Relaxed surfaces of Ba3Sn2S7 (P21/c)

Miller indices refer to the conventional cell with roughly a = 11.1 Å, b = 6.8 Å, c = 18.7 Å, beta = 100.8°. A slab's termination, or an adsorbate's site, needn't be the most stable one. Unless it was free, the lattice is the bulk crystal's, which may come from another functional.

A (100) slab (12 Ba, 28 S and 8 Sn atoms), relaxed in r2SCAN+rVV10:
48
Lattice="6.7697 0 0 0 18.7449 0 0 0 26.6826" pbc="T T F"
S 1.067 0.372 7.955
S 2.318 9.744 7.955
Ba 4.833 1.08 8.886
Ba 5.322 10.453 8.886
S 3.281 3.733 8.988
S 0.104 13.105 8.988
Sn 2.084 8.765 10.035
Sn 1.3 18.138 10.035
S 1.122 6.645 10.392
S 2.263 16.017 10.392
S 6.431 3.07 10.641
S 3.724 12.442 10.641
Ba 4.883 5.703 10.832
Ba 5.272 15.075 10.832
Sn 2.012 3.162 10.887
Sn 1.373 12.534 10.887
S 4.115 8.711 11.363
S 6.04 18.083 11.363
S 2.765 0.84 11.466
S 0.62 10.212 11.466
S 2.911 4.212 12.854
S 0.474 13.584 12.854
Ba 5.194 1.946 13.284
Ba 4.961 11.318 13.284
Ba 1.809 7.427 13.398
Ba 1.576 16.799 13.398
S 6.296 5.161 13.828
S 3.858 14.533 13.828
S 6.15 8.533 15.217
S 4.004 17.905 15.217
S 0.73 0.661 15.32
S 2.655 10.034 15.32
Sn 5.397 6.211 15.795
Sn 4.758 15.583 15.795
Ba 1.498 3.67 15.851
Ba 1.887 13.042 15.851
S 3.046 6.303 16.042
S 0.339 15.675 16.042
S 4.506 2.728 16.29
S 5.648 12.1 16.29
Sn 5.469 0.607 16.648
Sn 4.685 9.979 16.648
S 6.666 5.639 17.695
S 3.489 15.012 17.695
Ba 1.448 8.292 17.797
Ba 1.937 17.665 17.797
S 4.452 9 18.727
S 5.703 18.373 18.727

A (100) slab (12 Ba, 28 S and 8 Sn atoms), relaxed in r2SCAN+rVV10 with the first 12 atoms held:
48
Lattice="6.7697 0 0 0 18.7449 0 0 0 26.4321" pbc="T T F"
S 6.569 3.504 12.192
S 3.586 12.876 12.192
Ba 1.55 6.134 12.575
Ba 1.835 15.506 12.575
S 1.527 0.104 13.216
S 4.912 7.174 13.216
S 1.858 9.477 13.216
S 5.242 16.547 13.216
Ba 4.935 1.144 13.857
Ba 5.22 10.517 13.857
S 3.184 3.774 14.24
S 0.201 13.147 14.24
S 6.63 3.144 8.24
Ba 1.937 5.441 8.161
S 3.524 12.516 8.24
Ba 1.448 14.814 8.161
S 6.102 6.366 9.553
S 4.053 15.738 9.553
S 2.579 7.755 9.964
S 0.806 17.127 9.964
Sn 5.499 4.023 10.162
Sn 4.656 13.396 10.162
S 3.134 4.007 10.403
S 0.251 13.38 10.403
Ba 1.414 1.404 10.482
Ba 1.971 10.776 10.482
S 4.63 0.724 10.685
S 5.525 10.097 10.685
Sn 4.765 7.887 10.947
Sn 5.39 17.26 10.947
Sn 2.005 8.764 15.485
Sn 1.38 18.136 15.485
S 1.245 6.554 15.747
S 2.14 15.926 15.747
Ba 4.799 5.874 15.95
Ba 5.356 15.247 15.95
S 6.519 3.271 16.029
S 3.636 12.643 16.029
Sn 2.114 3.255 16.27
Sn 1.271 12.627 16.27
S 4.19 8.896 16.468
S 5.964 18.269 16.468
S 2.717 0.912 16.879
S 0.668 10.285 16.879
S 3.245 4.134 18.192
S 0.14 13.507 18.192
Ba 5.322 1.837 18.271
Ba 4.833 11.209 18.271

A (10-2) slab (24 Ba, 56 S and 16 Sn atoms), relaxed in r2SCAN+rVV10 with the first 36 atoms held:
96
Lattice="6.7697 0 0 0 26.1828 0 0 0 30.7585" pbc="T T F"
S 1.858 9.791 12.441
S 1.527 22.883 12.441
Sn 2.017 7.566 13.135
Sn 1.368 20.657 13.135
Ba 5.22 9.837 13.662
Ba 4.935 22.928 13.662
Ba 1.893 3.995 13.787
S 4.064 6.524 13.795
Ba 1.492 17.087 13.787
S 6.091 19.616 13.795
Sn 5.404 1.401 14.081
Sn 4.751 14.492 14.081
S 3.066 1.216 14.347
S 0.318 14.307 14.347
S 3.586 12.533 14.697
S 6.569 25.624 14.697
S 0.543 7.272 15.068
S 2.842 20.363 15.068
S 6.227 3.15 15.69
S 3.928 16.241 15.69
S 0.201 10.98 16.061
S 3.184 24.072 16.061
S 3.703 9.205 16.411
S 6.451 22.297 16.411
Sn 1.366 9.021 16.677
Sn 2.019 22.112 16.677
S 2.706 3.897 16.963
Ba 4.877 6.426 16.972
S 0.679 16.989 16.963
Ba 5.278 19.517 16.972
Ba 1.55 0.585 17.097
Ba 1.835 13.676 17.097
Sn 4.753 2.856 17.623
Sn 5.402 15.947 17.623
S 4.912 0.63 18.318
S 5.242 13.721 18.318
S 6.542 11.434 8.131
S 3.613 24.525 8.131
S 2.918 6.171 8.324
S 0.467 19.263 8.324
S 6.313 3.997 8.537
S 3.842 17.088 8.537
S 2.893 11.796 9.229
S 0.492 24.888 9.229
Ba 5.088 1.191 9.279
Ba 1.492 8.989 9.34
Ba 5.066 14.283 9.279
Ba 1.892 22.08 9.34
Sn 1.637 4.542 9.373
Sn 1.747 17.633 9.373
Sn 5.02 10.893 9.818
Sn 5.135 23.985 9.818
S 5.134 8.628 10.54
S 5.021 21.719 10.54
S 2.86 2.953 10.682
S 0.524 16.044 10.682
Ba 4.799 5.54 10.794
Ba 5.355 18.632 10.794
S 1.012 6.1 11.493
S 2.373 19.192 11.493
S 5.597 12.311 11.715
S 4.557 25.402 11.715
Ba 1.936 12.928 12.024
Ba 1.449 26.019 12.024
S 6.304 2.515 12.157
S 3.85 15.606 12.157
S 0.465 7.907 18.602
S 2.92 20.998 18.602
Ba 5.321 10.585 18.734
Ba 4.834 23.676 18.734
S 2.213 11.202 19.044
S 1.172 24.293 19.044
S 5.758 4.321 19.266
S 4.397 17.413 19.266
Ba 1.97 4.881 19.964
Ba 1.415 17.972 19.964
S 3.909 7.468 20.077
S 6.245 20.56 20.077
S 1.636 1.794 20.219
S 1.749 14.885 20.219
Sn 1.635 12.619 20.94
Sn 1.75 25.711 20.94
Ba 5.277 1.433 21.418
Sn 5.132 5.879 21.385
Ba 4.877 14.524 21.418
Sn 5.022 18.971 21.385
Ba 1.681 9.23 21.479
S 6.278 11.717 21.53
Ba 1.703 22.321 21.479
S 3.877 24.808 21.53
S 0.457 6.425 22.221
S 2.928 19.516 22.221
S 3.851 4.25 22.434
S 6.303 17.342 22.434
S 3.157 12.079 22.627
S 0.228 25.17 22.627

A (011) slab (24 Ba, 56 S and 16 Sn atoms), relaxed in r2SCAN+rVV10 with the first 38 atoms held:
96
Lattice="11.0814 0 0 -3.5425 19.6125 0 0 0 28.5847" pbc="T T F"
S 0.344 15.577 12.039
Ba 4.813 9.604 12.137
S 5.758 0.748 12.159
Sn 7.829 1.808 12.379
S 1.611 9.351 12.393
Sn 1.481 11.727 12.42
S 7.851 16.952 12.435
S 3.915 16.588 12.536
S 2.116 5.551 12.637
S 5.686 6.643 12.914
S 3.552 12.677 12.939
Ba -0.255 3.687 13.202
S 9.623 6.855 13.226
S 9.397 0.204 13.359
Ba 4.497 3.609 13.539
Ba 6.045 14.487 13.584
S 7.699 3.636 13.898
S -0.087 12.314 14.206
Sn 7.513 7.123 14.331
Sn 0.026 14.826 14.254
S 7.626 9.635 14.378
S -0.16 18.314 14.687
Ba 1.494 7.462 15.001
Ba 3.042 18.34 15.046
S 1.684 2.133 15.226
S -2.084 15.094 15.358
Ba -3.287 18.263 15.383
S 3.987 9.272 15.645
S 1.852 15.306 15.671
S 5.423 16.398 15.948
S 3.624 5.361 16.049
S -0.312 4.997 16.15
Sn 3.252 0.528 16.206
Sn 6.058 10.222 16.165
S 5.928 12.598 16.192
S 5.324 1.588 16.426
Ba 2.726 12.346 16.448
S 7.195 6.372 16.545
Sn -0.084 18.103 7.598
S 3.427 1.213 8.095
S 7.764 10.41 8.789
S 1.469 4.295 8.925
Ba 1.658 9.65 9.018
Ba 6.433 0.806 9.113
S -2.014 17.653 9.079
Ba 0.318 0.915 9.238
S 6.119 14.511 9.161
S 1.733 17.518 9.199
S 5.441 18.649 9.523
S 4.013 11.46 9.567
S 3.604 7.523 9.709
Sn 6.254 12.212 9.725
Sn 3.238 2.922 9.832
S -0.369 7.38 9.779
S 7.053 8.877 10.007
S 5.39 3.752 10.264
S 0.355 12.255 10.347
Ba -2.091 14.747 10.329
Ba 2.966 14.669 10.251
Sn 1.709 6.291 10.391
S 8.978 2.763 10.49
Ba 7.786 5.856 10.716
Ba -0.225 18.496 11.486
S 2.104 1.834 11.684
Ba -1.612 9.835 11.708
Sn 5.743 17.889 11.72
S 7.331 12.215 11.889
S 0.208 9.734 16.696
S 8.978 0.503 16.901
Sn 1.796 4.061 16.865
Ba -1.93 12.114 16.877
Ba 7.764 3.454 17.099
Ba -0.247 16.093 17.869
S -1.439 19.186 18.094
S 7.183 9.694 18.238
Sn 5.83 15.659 18.194
Ba 9.63 7.202 18.256
Ba 4.573 7.28 18.333
S 2.149 18.197 18.321
S 0.486 13.072 18.578
S 7.908 14.57 18.805
Sn 4.301 19.027 18.753
Sn 1.285 9.737 18.859
S 3.935 14.427 18.875
S 3.526 10.489 19.018
S 2.098 3.301 19.062
Ba 10.764 1.422 19.347
S 5.806 4.431 19.386
S 1.42 7.438 19.423
Ba 4.648 1.531 19.472
S 9.553 4.296 19.506
Ba 5.881 12.299 19.567
S 6.07 17.655 19.659
S -0.225 11.539 19.796
S 7.655 1.123 20.49
Sn 7.623 3.846 20.986

A (10-1) slab (24 Ba, 56 S and 16 Sn atoms), relaxed in r2SCAN+rVV10 with the first 62 atoms held:
96
Lattice="6.7697 0 0 0 19.8911 0 0 0 37.4924" pbc="T T F"
S 3.928 18.117 12.149
S 1.222 7.111 12.226
S 3.586 14.315 12.687
Ba 5.22 11.429 12.791
S 2.963 3.8 12.949
S 0.679 19.303 13.027
Sn 2.017 9.134 13.196
Sn 5.402 18.603 14.042
S 4.064 8.434 14.21
S 6.348 4.045 14.289
Ba 1.835 16.307 14.447
S 0.201 13.421 14.55
S 4.607 0.735 15.011
S 0.543 9.62 15.089
Ba 1.507 1.587 15.233
Ba 1.893 6.104 15.193
S 3.703 11.925 15.567
S 5.242 16.827 15.553
Sn 1.366 11.86 15.885
Sn 5.404 3.832 16.48
S 3.066 3.766 16.798
S 1.527 18.755 16.812
Ba 5.262 14.105 17.132
Ba 4.877 9.587 17.172
S 6.227 6.071 17.276
S 2.163 14.956 17.354
S 6.569 2.27 17.815
Ba 4.935 19.275 17.918
S 0.422 11.646 18.077
S 2.706 7.258 18.155
Sn 1.368 16.979 18.323
Sn 4.753 6.558 19.17
S 6.091 16.279 19.338
S 3.806 11.891 19.416
Ba 1.55 4.262 19.575
S 3.184 1.376 19.678
S 5.548 8.58 20.139
S 2.842 17.466 20.216
Ba 1.492 13.949 20.321
Ba 1.877 9.432 20.361
S 4.912 4.782 20.68
S 6.451 19.771 20.695
Sn 2.019 19.705 21.012
Sn 4.751 11.677 21.608
S 1.858 6.709 21.939
S 0.318 11.611 21.925
Ba 4.892 2.059 22.259
Ba 5.278 17.433 22.299
S 3.928 13.917 22.403
S 1.222 2.911 22.481
S 3.586 10.115 22.942
Ba 5.22 7.229 23.045
S 2.963 19.491 23.204
S 0.679 15.103 23.282
Sn 2.017 4.934 23.45
Sn 5.402 14.403 24.297
S 4.064 4.234 24.465
S 6.348 19.737 24.543
Ba 1.835 12.107 24.702
S 0.201 9.221 24.805
S 0.543 5.42 25.344
S 4.607 16.426 25.266
S 2.382 10.838 7.911
Sn 4.277 10.698 9.214
S 3.538 16.135 9.188
Ba 1.597 7.977 9.33
S 3.195 5.386 9.437
S 5.156 8.663 9.925
S 5.357 12.658 9.853
Ba 1.909 13.583 10.035
S 2.642 1.436 10.138
Ba 1.617 18.47 10.147
S 6.472 4.068 10.377
Sn 2.023 3.716 10.681
Sn 4.661 15.894 11.272
S 0.263 15.883 11.369
S 2.187 10.784 11.514
Ba 5.145 1.822 12.001
Ba 4.854 6.122 11.99
Ba 1.76 1.823 25.491
Ba 1.469 17.415 25.502
S 5.572 12.753 25.978
S 3.648 7.654 26.123
Sn 1.276 7.643 26.221
Sn 5.408 19.821 26.812
S 3.087 19.468 27.116
Ba 5.001 5.066 27.345
S 6.027 2.21 27.355
Ba 5.294 9.953 27.458
S 1.973 10.879 27.64
S 1.771 14.874 27.567
S 6.579 18.151 28.056
Ba 4.982 15.559 28.162
S 0.153 7.401 28.305
Sn 0.892 12.839 28.278
S 5.767 12.699 29.581
